Relaxed structures from a DFT study of Nb on Al's site in Al2O3 (R-3c)

They can include metastable forms and reference structures, such as a clean host or a free molecule. Learned potentials proposed many of the starting structures, and made any amorphous part.

A periodic cell (Al75NbO114, charge +2), relaxed in HSE06:
190
Lattice="4.7529 10.9763 -4.3267 7.1293 -9.6043 -4.3267 -11.8822 -1.372 -4.3267" pbc="T T T"
O -0.726 -1.484 -11.904
O 1.649 0.114 -11.904
O -0.921 1.37 -11.9
Al -0.004 -0.002 -11.059
Al 0.003 -2.743 -10.573
Al -2.381 1.371 -10.571
Al 2.376 1.372 -10.574
O -1.636 -5.361 -9.729
O -3.825 -4.124 -9.741
O 0.925 -4.112 -9.731
O -1.649 -2.852 -9.738
O 3.107 -2.856 -9.734
O -4.035 -1.264 -9.736
O 0.727 -1.258 -9.738
O 5.481 -1.262 -9.736
O -1.458 0 -9.736
O 3.297 0.001 -9.735
O -4.034 1.257 -9.732
O 0.728 1.26 -9.735
O 5.477 1.259 -9.738
O -1.651 2.853 -9.734
O 3.102 2.855 -9.735
O -3.831 4.109 -9.729
O 0.923 4.115 -9.738
O -1.648 5.371 -9.731
Al -4.756 -5.485 -8.889
Al 0.009 -5.474 -8.878
Al -2.38 -1.373 -8.903
Al 2.377 -1.376 -8.913
Al 7.131 -1.375 -8.903
Al -4.751 2.744 -8.89
Al -0.005 2.745 -8.913
Al 4.755 2.747 -8.913
Al -2.37 6.844 -8.878
Al -4.757 -8.23 -8.385
Al -2.377 -4.114 -8.411
Al 2.376 -4.115 -8.411
Al -4.743 0.011 -8.412
Al -0.014 -0.004 -8.424
Al 4.763 -0.009 -8.424
Al 9.504 -0.001 -8.411
Al -2.377 4.115 -8.411
Al 2.379 4.13 -8.424
Al -4.754 8.229 -8.385
O -0.924 -9.605 -7.577
O -3.103 -8.346 -7.577
O -5.482 -6.749 -7.568
O -0.73 -6.748 -7.574
O -3.299 -5.49 -7.577
O 1.454 -5.484 -7.567
O -5.485 -4.229 -7.573
O -0.731 -4.227 -7.568
O 4.022 -4.226 -7.568
O -3.107 -2.634 -7.577
O 1.643 -2.631 -7.571
O 6.404 -2.635 -7.577
O -5.675 -1.376 -7.571
O -0.925 -1.37 -7.571
O 3.83 -1.372 -7.57
O 8.586 -1.373 -7.577
O -3.108 -0.113 -7.577
O 1.645 -0.117 -7.576
O 6.401 -0.115 -7.571
O -5.479 1.49 -7.565
O -0.728 1.485 -7.57
O 4.031 1.484 -7.576
O 8.778 1.482 -7.568
O -3.295 2.745 -7.568
O 1.451 2.75 -7.576
O 6.209 2.739 -7.571
O -5.478 4.003 -7.565
O -0.724 4.008 -7.571
O 4.025 4.003 -7.57
O 8.774 4.002 -7.567
O -7.855 5.598 -7.573
O -3.101 5.599 -7.567
O 1.651 5.602 -7.571
O -5.674 6.859 -7.568
O -0.92 6.862 -7.568
O -3.104 8.122 -7.574
Al 2.376 1.372 -6.854
Al -7.129 -6.865 -6.725
Al -2.377 -6.856 -6.733
Al 2.371 -6.859 -6.725
Al -4.742 -2.761 -6.73
Al -0.013 -2.747 -6.735
Al 4.759 -2.749 -6.738
Al 9.514 -2.726 -6.73
Al -7.081 1.444 -6.673
Al -2.385 1.369 -6.738
Al 7.137 1.363 -6.735
Al -4.75 5.492 -6.725
Al 0.003 5.5 -6.735
Al 4.754 5.497 -6.738
Al -2.374 9.603 -6.733
Al -2.396 -1.384 -6.267
Al 2.37 -1.408 -6.28
Al 7.148 -1.383 -6.267
Al -0.029 2.767 -6.28
Al 4.786 2.757 -6.28
Al 2.375 6.883 -6.267
Al 2.373 -9.602 -6.246
Al -4.754 -5.492 -6.246
Al 0 -5.484 -6.244
Al 4.728 -5.476 -6.244
Al -7.086 -1.401 -6.204
Al -9.504 2.797 -6.204
Al -4.731 2.759 -6.244
Al 7.131 6.833 -6.244
Al -2.374 6.857 -6.244
O 3.098 -8.119 -5.404
O 0.918 -6.857 -5.408
O 5.659 -6.86 -5.399
O -1.649 -5.598 -5.41
O 3.096 -5.598 -5.403
O 7.852 -5.607 -5.408
O -8.772 -4.017 -5.399
O -4.023 -4.007 -5.412
O 0.728 -3.996 -5.405
O 5.477 -4.011 -5.405
O -6.203 -2.763 -5.402
O -1.454 -2.735 -5.41
O 3.299 -2.739 -5.402
O -8.77 -1.476 -5.432
O -4.036 -1.486 -5.415
O 0.733 -1.47 -5.401
O 5.503 -1.514 -5.422
O -6.406 0.119 -5.408
O -1.687 0.107 -5.422
O 3.148 0.107 -5.432
O 0.894 1.336 -5.432
O -8.597 1.376 -5.432
O -3.836 1.378 -5.405
O 5.659 1.37 -5.401
O -6.395 2.645 -5.399
O -1.646 2.628 -5.402
O 3.085 2.673 -5.432
O -4.02 4.233 -5.403
O 0.735 4.216 -5.401
O 5.474 4.227 -5.402
O -1.449 5.483 -5.405
O 3.312 5.523 -5.422
O 0.734 6.743 -5.41
O 5.487 6.749 -5.405
O 3.107 8.354 -5.415
O 0.917 9.603 -5.412
Al 4.735 -8.231 -4.551
Al -2.376 -4.113 -4.576
Al 2.374 -4.118 -4.563
Al -0.108 -0.054 -4.597
Al 4.852 -0.066 -4.597
Al -9.506 0 -4.553
Al -4.75 0 -4.563
Al -2.378 4.119 -4.563
Al 2.383 4.236 -4.597
Al 4.75 8.229 -4.563
Al 2.375 -6.86 -4.084
Al 0.004 -2.759 -4.085
Al 4.752 -2.768 -4.086
Al -4.752 -2.745 -4.084
Al -7.127 1.374 -4.058
Al -2.398 1.385 -4.086
Al -0.016 5.492 -4.085
Al 4.773 5.5 -4.086
Nb 2.376 1.372 -4.029
O -0.921 -4.112 -3.25
O -5.482 -1.258 -3.25
O 4.031 -1.239 -3.254
O -0.713 1.244 -3.254
O 3.809 4.111 -3.254
O 1.647 -5.379 -3.242
O 3.829 -4.119 -3.238
O -3.105 -2.853 -3.25
O 1.652 -2.861 -3.238
O -0.731 -1.258 -3.245
O 1.461 -0.069 -3.235
O -3.298 0.004 -3.246
O -5.481 1.261 -3.241
O 4.081 1.3 -3.235
O -3.106 2.859 -3.238
O 1.585 2.885 -3.235
O -0.928 4.115 -3.238
O 1.651 5.378 -3.245
Al -2.397 -1.373 -2.403
Al 2.413 -1.451 -2.346
Al -0.088 2.751 -2.346
Al -0.048 -0.024 -1.877
O 0.929 -1.372 -1.081
O -1.669 -0.108 -1.075
O 0.729 1.472 -1.106

A periodic cell (Al75NbO114, charge +1, net moment 1 μB), relaxed in HSE06:
190
Lattice="4.7529 10.9763 -4.3267 7.1293 -9.6043 -4.3267 -11.8822 -1.372 -4.3267" pbc="T T T"
O -0.726 -1.486 -11.902
O 1.651 0.111 -11.895
O -0.917 1.371 -11.897
Al 0.004 -0.004 -11.06
Al 0.002 -2.745 -10.579
Al -2.354 1.375 -10.578
Al 2.375 1.373 -10.573
O -1.645 -5.381 -9.739
O -3.822 -4.122 -9.743
O 0.92 -4.117 -9.736
O -1.649 -2.859 -9.74
O 3.105 -2.854 -9.73
O -4.036 -1.252 -9.73
O 0.726 -1.264 -9.741
O 5.479 -1.26 -9.73
O -1.453 -0.006 -9.737
O 3.3 0 -9.73
O -3.989 1.28 -9.73
O 0.727 1.26 -9.736
O 5.482 1.258 -9.732
O -1.642 2.859 -9.733
O 3.106 2.855 -9.733
O -3.829 4.116 -9.729
O 0.922 4.115 -9.737
O -1.65 5.377 -9.734
Al -4.742 -5.494 -8.896
Al 0 -5.49 -8.895
Al -2.366 -1.38 -8.893
Al 2.37 -1.369 -8.907
Al 7.13 -1.377 -8.918
Al 0.003 2.744 -8.894
Al 4.759 2.748 -8.91
Al -4.752 2.759 -8.895
Al -2.38 6.85 -8.883
Al -4.754 -8.233 -8.409
Al -2.375 -4.119 -8.416
Al 2.368 -4.123 -8.422
Al -0.008 0 -8.42
Al 4.753 0.002 -8.418
Al 9.516 0.002 -8.423
Al -4.679 0.055 -8.403
Al -2.375 4.115 -8.405
Al 2.374 4.122 -8.421
Al -4.755 8.228 -8.398
O -0.922 -9.605 -7.569
O -3.104 -8.343 -7.571
O -5.483 -6.746 -7.569
O -0.731 -6.749 -7.573
O -3.301 -5.486 -7.575
O 1.452 -5.49 -7.576
O -5.485 -4.22 -7.575
O -0.732 -4.232 -7.576
O 4.016 -4.24 -7.576
O -3.105 -2.632 -7.575
O 1.644 -2.639 -7.572
O 6.41 -2.636 -7.585
O -0.921 -1.377 -7.575
O 8.6 -1.378 -7.581
O -3.076 -0.105 -7.566
O 1.638 -0.118 -7.591
O 6.402 -0.104 -7.55
O -5.479 1.489 -7.569
O -0.725 1.487 -7.573
O 4.026 1.483 -7.558
O 8.788 1.482 -7.575
O -3.296 2.745 -7.566
O 1.453 2.752 -7.576
O 6.212 2.76 -7.594
O -5.48 4.006 -7.573
O -0.727 4.007 -7.569
O 4.023 4.016 -7.577
O 8.781 4 -7.573
O -7.851 5.597 -7.575
O -3.103 5.599 -7.566
O 1.649 5.601 -7.575
O -5.675 6.859 -7.569
O -0.922 6.86 -7.566
O -3.103 8.12 -7.567
O 3.841 -1.373 -7.55
O -5.611 -1.32 -7.514
Al 4.755 -2.789 -6.764
Al 2.348 1.379 -6.756
Al 7.154 1.408 -6.754
Al -7.127 -6.88 -6.715
Al -2.378 -6.859 -6.733
Al 2.371 -6.861 -6.734
Al -4.728 -2.757 -6.701
Al -0.018 -2.754 -6.734
Al 9.528 -2.76 -6.735
Al -7.124 1.392 -6.708
Al -2.365 1.381 -6.72
Al -4.754 5.487 -6.732
Al 0.002 5.491 -6.733
Al 4.752 5.508 -6.734
Al -2.377 9.605 -6.729
Al -0.004 -5.49 -6.255
Al 2.332 -1.407 -6.281
Al 7.21 -1.383 -6.305
Al -0.011 2.757 -6.25
Al 4.734 2.804 -6.287
Al 2.377 6.862 -6.253
Al 2.379 -9.602 -6.248
Al -4.754 -5.497 -6.247
Al 4.747 -5.509 -6.25
Al -7.13 -1.382 -6.16
Al -2.371 -1.368 -6.244
Al -9.508 2.742 -6.247
Al -4.746 2.747 -6.247
Al -2.377 6.857 -6.246
Al 7.126 6.853 -6.241
O 2.977 0.119 -5.452
O 3.106 -8.118 -5.411
O 0.92 -6.857 -5.418
O 5.674 -6.864 -5.406
O -1.651 -5.6 -5.412
O 3.099 -5.596 -5.41
O 7.857 -5.601 -5.407
O -8.786 -4.012 -5.395
O -4.027 -4.009 -5.408
O 0.722 -4.004 -5.414
O 5.474 -4.027 -5.402
O -6.201 -2.75 -5.393
O -1.462 -2.748 -5.411
O 3.312 -2.737 -5.396
O 5.552 -1.573 -5.448
O -8.784 -1.487 -5.398
O -4.017 -1.488 -5.396
O 0.711 -1.491 -5.413
O -6.403 0.113 -5.399
O -1.65 0.114 -5.404
O -8.584 1.372 -5.406
O -3.832 1.371 -5.407
O 0.891 1.39 -5.404
O 5.733 1.516 -5.435
O -6.399 2.631 -5.407
O -1.653 2.635 -5.406
O 3.101 2.627 -5.403
O -4.026 4.23 -5.408
O 0.73 4.231 -5.409
O 5.483 4.249 -5.415
O -1.455 5.487 -5.405
O 3.298 5.491 -5.412
O 0.73 6.748 -5.414
O 5.479 6.756 -5.41
O 3.105 8.345 -5.411
O 0.919 9.605 -5.405
Al 4.753 -8.233 -4.568
Al -2.378 -4.118 -4.568
Al 2.355 -4.122 -4.567
Al -9.512 0.004 -4.559
Al -4.745 0.001 -4.56
Al -0.011 -0.004 -4.568
Nb 4.795 -0.034 -4.626
Al -2.378 4.115 -4.569
Al 2.379 4.127 -4.569
Al 4.752 8.233 -4.567
Al 2.381 -6.852 -4.095
Al 4.741 -2.849 -4.05
Al -4.75 -2.745 -4.069
Al -0.007 -2.742 -4.089
Al -7.131 1.374 -4.073
Al -2.377 1.372 -4.081
Al 2.307 1.404 -4.086
Al 0.004 5.48 -4.093
Al 4.756 5.489 -4.09
O 1.643 -5.375 -3.249
O 3.817 -4.152 -3.23
O -0.924 -4.111 -3.249
O -3.104 -2.856 -3.242
O 1.645 -2.86 -3.248
O -5.482 -1.26 -3.241
O -0.728 -1.259 -3.246
O 4.021 -1.331 -3.185
O -3.298 0 -3.242
O 1.456 -0.001 -3.245
O -5.482 1.258 -3.243
O -0.729 1.261 -3.24
O 3.993 1.258 -3.217
O -3.107 2.854 -3.243
O 1.637 2.868 -3.238
O -0.925 4.118 -3.242
O 3.834 4.112 -3.248
O 1.653 5.376 -3.248
Al -2.375 -1.372 -2.406
Al 2.347 -1.386 -2.381
Al -0.01 2.747 -2.396
Al -0.007 0.006 -1.921
O 0.918 -1.369 -1.081
O -1.651 -0.112 -1.082
O 0.728 1.484 -1.08

A periodic cell (Al75NbO114, net moment 2 μB), relaxed in HSE06:
190
Lattice="4.7529 10.9763 -4.3267 7.1293 -9.6043 -4.3267 -11.8822 -1.372 -4.3267" pbc="T T T"
O -0.729 -1.485 -11.903
O 1.649 0.111 -11.893
O -0.917 1.369 -11.898
Al 0.003 -0.005 -11.06
Al 0 -2.746 -10.58
Al -2.353 1.38 -10.577
Al 2.375 1.373 -10.573
O -1.639 -5.382 -9.738
O -3.808 -4.135 -9.743
O 0.921 -4.116 -9.736
O -1.646 -2.859 -9.738
O 3.103 -2.852 -9.73
O -4.025 -1.257 -9.731
O 0.724 -1.265 -9.747
O 5.478 -1.26 -9.731
O -1.452 -0.006 -9.739
O 3.299 0.002 -9.731
O -3.967 1.29 -9.727
O 0.724 1.263 -9.741
O 5.481 1.258 -9.731
O -1.638 2.865 -9.737
O 3.107 2.854 -9.73
O -3.828 4.12 -9.733
O 0.925 4.116 -9.735
O -1.649 5.379 -9.733
Al -4.75 -5.497 -8.898
Al 0.003 -5.489 -8.894
Al -2.374 -1.379 -8.893
Al 2.367 -1.365 -8.902
Al 7.127 -1.383 -8.902
Al 0.002 2.746 -8.895
Al 4.763 2.748 -8.902
Al -4.748 2.751 -8.898
Al -2.379 6.856 -8.887
Al -4.752 -8.235 -8.412
Al -2.376 -4.122 -8.417
Al 2.374 -4.118 -8.418
Al -4.712 0.032 -8.409
Al -0.015 0.001 -8.425
Al 4.753 0 -8.413
Al 9.508 -0.002 -8.418
Al -2.375 4.118 -8.412
Al 2.376 4.119 -8.418
Al -4.753 8.23 -8.401
O -0.922 -9.604 -7.563
O -3.104 -8.345 -7.567
O -5.476 -6.754 -7.565
O -0.727 -6.747 -7.568
O -3.295 -5.492 -7.573
O 1.454 -5.487 -7.576
O -5.474 -4.235 -7.568
O -0.731 -4.231 -7.575
O 4.022 -4.236 -7.577
O 6.417 -2.652 -7.61
O -3.101 -2.637 -7.571
O 1.639 -2.638 -7.574
O -0.926 -1.376 -7.577
O 3.834 -1.371 -7.554
O 8.594 -1.377 -7.574
O -3.087 -0.108 -7.567
O 1.624 -0.116 -7.61
O 6.399 -0.11 -7.554
O -5.478 1.493 -7.568
O -0.734 1.489 -7.579
O 4.025 1.48 -7.554
O 8.786 1.485 -7.577
O -3.296 2.751 -7.565
O 1.449 2.751 -7.577
O 6.216 2.767 -7.61
O -5.479 4.009 -7.573
O -0.728 4.01 -7.572
O 4.025 4.015 -7.574
O 8.786 4.006 -7.579
O -7.853 5.599 -7.575
O -3.104 5.6 -7.567
O 1.65 5.6 -7.576
O -5.676 6.861 -7.568
O -0.921 6.861 -7.567
O -3.104 8.12 -7.563
O -5.608 -1.338 -7.491
Al -7.127 -6.866 -6.727
Al -2.376 -6.86 -6.731
Al 2.37 -6.86 -6.734
Al -4.737 -2.755 -6.71
Al -0.018 -2.75 -6.733
Al 4.774 -2.779 -6.747
Al 9.52 -2.757 -6.733
Al -7.129 1.391 -6.71
Al -2.374 1.377 -6.727
Al 2.336 1.371 -6.747
Al 7.148 1.407 -6.747
Al -4.754 5.489 -6.731
Al 0.003 5.493 -6.734
Al 4.756 5.507 -6.733
Al -2.377 9.604 -6.725
Al -4.753 -5.494 -6.251
Al -0.002 -5.488 -6.253
Al 4.748 -5.513 -6.251
Al 2.336 -1.406 -6.274
Al 7.178 -1.39 -6.274
Al -4.749 2.747 -6.251
Al -0.02 2.76 -6.251
Al 4.743 2.795 -6.274
Al 2.377 6.861 -6.253
Al 2.378 -9.604 -6.246
Al -7.13 -1.372 -6.19
Al -2.377 -1.37 -6.247
Al -9.508 2.742 -6.247
Al -2.377 6.858 -6.246
Al 7.131 6.86 -6.247
O 5.578 -1.669 -5.467
O 2.894 0.119 -5.467
O 5.785 1.549 -5.467
O 3.108 -8.119 -5.414
O 0.919 -6.855 -5.42
O 5.676 -6.874 -5.41
O -1.649 -5.6 -5.409
O 3.097 -5.601 -5.413
O 7.858 -5.605 -5.407
O 5.477 -4.07 -5.4
O -8.79 -4.014 -5.386
O -4.026 -4.01 -5.406
O 0.724 -4.006 -5.412
O -1.465 -2.75 -5.411
O -6.202 -2.746 -5.386
O 3.3 -2.746 -5.404
O -8.783 -1.488 -5.386
O -4.011 -1.489 -5.386
O 0.699 -1.495 -5.416
O -6.404 0.118 -5.386
O -1.654 0.113 -5.407
O -8.588 1.387 -5.386
O -3.835 1.371 -5.406
O 0.865 1.408 -5.4
O -6.397 2.635 -5.406
O -1.662 2.637 -5.41
O 3.101 2.631 -5.404
O -4.028 4.231 -5.408
O 0.73 4.234 -5.413
O 5.485 4.258 -5.416
O -1.457 5.483 -5.414
O 3.298 5.492 -5.412
O 0.733 6.748 -5.42
O 5.48 6.76 -5.411
O 3.104 8.344 -5.409
O 0.918 9.602 -5.403
Al 4.753 -8.236 -4.568
Al -2.379 -4.119 -4.568
Al 2.369 -4.115 -4.567
Al -9.508 0.004 -4.56
Al -4.749 -0.001 -4.56
Al -0.009 0.001 -4.572
Nb 4.752 0 -4.643
Al -2.38 4.118 -4.568
Al 2.38 4.122 -4.567
Al 4.752 8.235 -4.568
Al 2.384 -6.848 -4.098
Al 4.76 -2.796 -4.083
Al -4.752 -2.743 -4.074
Al -0.006 -2.742 -4.091
Al -7.131 1.373 -4.074
Al -2.38 1.372 -4.085
Al 2.327 1.392 -4.083
Al 0.006 5.475 -4.098
Al 4.757 5.491 -4.091
O -0.923 4.108 -3.252
O 1.648 -5.371 -3.25
O -0.923 -4.112 -3.248
O 3.827 -4.133 -3.24
O -3.104 -2.858 -3.241
O 1.643 -2.856 -3.245
O -5.481 -1.26 -3.236
O -0.733 -1.261 -3.247
O 4.021 -1.335 -3.164
O -3.299 0 -3.24
O 1.446 -0.002 -3.241
O -5.482 1.26 -3.24
O -0.735 1.259 -3.239
O 3.962 1.301 -3.164
O -3.109 2.853 -3.245
O 1.636 2.868 -3.24
O 3.834 4.121 -3.245
O 1.654 5.374 -3.25
Al -2.377 -1.373 -2.404
Al 2.359 -1.381 -2.383
Al -0.007 2.744 -2.4
Al -0.005 0.002 -1.924
O 0.916 -1.369 -1.079
O -1.651 -0.115 -1.082
O 0.73 1.482 -1.08

A periodic cell (Al75NbO114, charge +2), relaxed in DD-r2SCAN (32.2% exact exchange):
190
Lattice="4.7188 10.8976 -4.2966 7.0782 -9.5354 -4.2966 -11.797 -1.3622 -4.2966" pbc="T T T"
O -0.722 -1.473 -11.821
O 1.636 0.112 -11.821
O -0.913 1.36 -11.818
Al -0.004 -0.003 -10.981
Al 0.003 -2.724 -10.5
Al -2.364 1.361 -10.498
Al 2.358 1.362 -10.501
O -1.625 -5.324 -9.661
O -3.799 -4.094 -9.673
O 0.917 -4.083 -9.663
O -1.637 -2.831 -9.67
O 3.085 -2.835 -9.666
O -4.005 -1.255 -9.669
O 5.441 -1.254 -9.669
O 0.722 -1.25 -9.67
O -1.448 0 -9.669
O 3.272 0.001 -9.667
O -4.004 1.248 -9.664
O 0.723 1.251 -9.667
O 5.438 1.25 -9.67
O -1.639 2.831 -9.666
O 3.08 2.833 -9.667
O -3.804 4.079 -9.662
O 0.915 4.085 -9.67
O -1.636 5.333 -9.663
Al -4.722 -5.445 -8.826
Al 0.008 -5.435 -8.815
Al -2.363 -1.363 -8.84
Al 2.36 -1.367 -8.849
Al 7.079 -1.365 -8.84
Al -4.717 2.724 -8.827
Al -0.005 2.725 -8.849
Al 4.721 2.727 -8.849
Al -2.353 6.795 -8.815
Al -2.36 -4.085 -8.353
Al 2.359 -4.086 -8.353
Al -4.709 0.011 -8.354
Al -0.014 -0.005 -8.366
Al 4.728 -0.009 -8.366
Al 9.435 -0.001 -8.353
Al -2.36 4.086 -8.353
Al 2.361 4.1 -8.366
Al -4.723 -8.171 -8.327
Al -4.721 8.169 -8.327
O -0.917 -9.536 -7.525
O -3.082 -8.285 -7.525
O -5.444 -6.701 -7.515
O -0.726 -6.701 -7.521
O -3.276 -5.451 -7.524
O 1.444 -5.446 -7.514
O -5.447 -4.199 -7.52
O -0.726 -4.197 -7.515
O 3.992 -4.195 -7.515
O -3.085 -2.616 -7.524
O 1.631 -2.613 -7.518
O 6.357 -2.616 -7.524
O -5.632 -1.367 -7.519
O -0.918 -1.361 -7.519
O 3.803 -1.362 -7.517
O 8.525 -1.363 -7.524
O -3.086 -0.112 -7.524
O 1.632 -0.116 -7.523
O 6.354 -0.114 -7.519
O -5.439 1.478 -7.512
O -0.723 1.473 -7.517
O 4.001 1.473 -7.523
O 8.715 1.47 -7.515
O -3.271 2.725 -7.515
O 1.441 2.73 -7.523
O 6.164 2.719 -7.518
O -5.439 3.975 -7.512
O -0.72 3.979 -7.518
O 3.995 3.975 -7.517
O 8.711 3.974 -7.514
O -7.799 5.556 -7.52
O -3.08 5.558 -7.514
O 1.638 5.56 -7.519
O -5.633 6.809 -7.515
O -0.914 6.812 -7.515
O -3.083 8.065 -7.521
Al 2.358 1.362 -6.804
Al -7.078 -6.816 -6.678
Al -2.361 -6.807 -6.685
Al 2.354 -6.81 -6.678
Al -4.708 -2.742 -6.682
Al -0.013 -2.727 -6.687
Al 4.724 -2.73 -6.69
Al 9.445 -2.706 -6.682
Al -2.368 1.359 -6.69
Al 7.085 1.353 -6.687
Al -4.717 5.452 -6.678
Al 0.002 5.46 -6.687
Al 4.719 5.457 -6.69
Al -2.357 9.533 -6.685
Al -7.028 1.433 -6.626
Al 2.356 -9.533 -6.204
Al -4.721 -5.453 -6.204
Al 0 -5.445 -6.201
Al 4.693 -5.437 -6.201
Al -7.035 -1.391 -6.162
Al -2.379 -1.374 -6.224
Al 2.353 -1.398 -6.237
Al 7.096 -1.373 -6.224
Al -4.697 2.739 -6.201
Al -0.029 2.747 -6.237
Al 4.751 2.737 -6.237
Al -9.437 2.777 -6.162
Al -2.358 6.808 -6.201
Al 2.358 6.833 -6.224
Al 7.079 6.783 -6.201
O 3.076 -8.062 -5.366
O 0.91 -6.808 -5.37
O 5.617 -6.811 -5.362
O -1.637 -5.558 -5.372
O 3.074 -5.557 -5.365
O 7.795 -5.566 -5.369
O -8.709 -3.989 -5.362
O -3.994 -3.979 -5.374
O 0.722 -3.969 -5.367
O 5.437 -3.983 -5.367
O -6.16 -2.743 -5.364
O -1.445 -2.716 -5.372
O 3.274 -2.72 -5.364
O -8.708 -1.464 -5.396
O -4.007 -1.475 -5.377
O 0.727 -1.461 -5.364
O 5.463 -1.503 -5.384
O -6.359 0.117 -5.369
O -1.675 0.105 -5.384
O 3.126 0.106 -5.393
O 0.887 1.325 -5.393
O -8.536 1.365 -5.396
O -3.81 1.368 -5.367
O 5.618 1.361 -5.364
O -6.349 2.626 -5.362
O -1.634 2.61 -5.364
O 3.062 2.654 -5.393
O -3.992 4.202 -5.365
O 0.729 4.186 -5.364
O 5.435 4.196 -5.364
O -1.44 5.444 -5.367
O 3.287 5.484 -5.384
O 0.729 6.695 -5.372
O 5.447 6.701 -5.367
O 3.084 8.293 -5.377
O 0.909 9.534 -5.374
Al -0.109 -0.056 -4.564
Al 4.819 -0.066 -4.564
Al 2.364 4.207 -4.564
Al 4.701 -8.172 -4.519
Al -2.36 -4.084 -4.543
Al 2.356 -4.089 -4.531
Al -9.439 0 -4.519
Al -4.716 0 -4.53
Al -2.362 4.089 -4.531
Al 4.716 8.169 -4.53
Al 2.357 -6.811 -4.057
Al -4.719 -2.726 -4.057
Al 0.003 -2.74 -4.057
Al 4.717 -2.749 -4.058
Al -2.381 1.374 -4.058
Al -0.016 5.453 -4.057
Al 4.739 5.46 -4.058
Al -7.075 1.363 -4.031
Nb 2.358 1.362 -3.994
O 1.634 -5.342 -3.219
O -0.915 -4.084 -3.228
O 3.801 -4.089 -3.215
O -3.084 -2.833 -3.227
O 1.639 -2.841 -3.216
O -5.443 -1.25 -3.227
O -0.729 -1.252 -3.222
O 4 -1.23 -3.232
O 1.445 -0.074 -3.212
O -3.274 0.004 -3.223
O -0.707 1.236 -3.232
O -5.442 1.253 -3.219
O 4.059 1.289 -3.212
O -3.084 2.838 -3.215
O 1.571 2.871 -3.212
O -0.922 4.087 -3.216
O 3.782 4.08 -3.232
O 1.638 5.342 -3.222
Al -2.381 -1.364 -2.385
Al 2.394 -1.442 -2.329
Al -0.088 2.733 -2.329
Al -0.048 -0.025 -1.866
O 0.92 -1.364 -1.073
O -1.657 -0.106 -1.068
O 0.725 1.461 -1.1
